Relaxed crystal structures

Sr2Zr3O8 (C2/m), relaxed in r2SCAN:
{"group": "C2/m", "cell": {"a": 11.856, "b": 6.581, "c": 5.492, "beta": 110.93}, "sites": [["Sr", "4i", 0.2801, 0, 0.842], ["Zr", "2a", 0, 0, 0], ["Zr", "4h", 0, 0.2631, 0.5], ["O", "4i", 0.0966, 0, 0.4079], ["O", "4i", 0.3971, 0, 0.5465], ["O", "8j", 0.1037, 0.2163, 0.8916]]}

Mg2Zr3O8 (C2/m), relaxed in r2SCAN:
{"group": "C2/m", "cell": {"a": 9.979, "b": 6.271, "c": 5.467, "beta": 100.39}, "sites": [["Mg", "4i", 0.2976, 0, 0.9269], ["Zr", "2a", 0, 0, 0], ["Zr", "4h", 0, 0.2581, 0.5], ["O", "4i", 0.1027, 0, 0.363], ["O", "4i", 0.3977, 0, 0.6398], ["O", "8j", 0.1242, 0.2265, 0.8626]]}
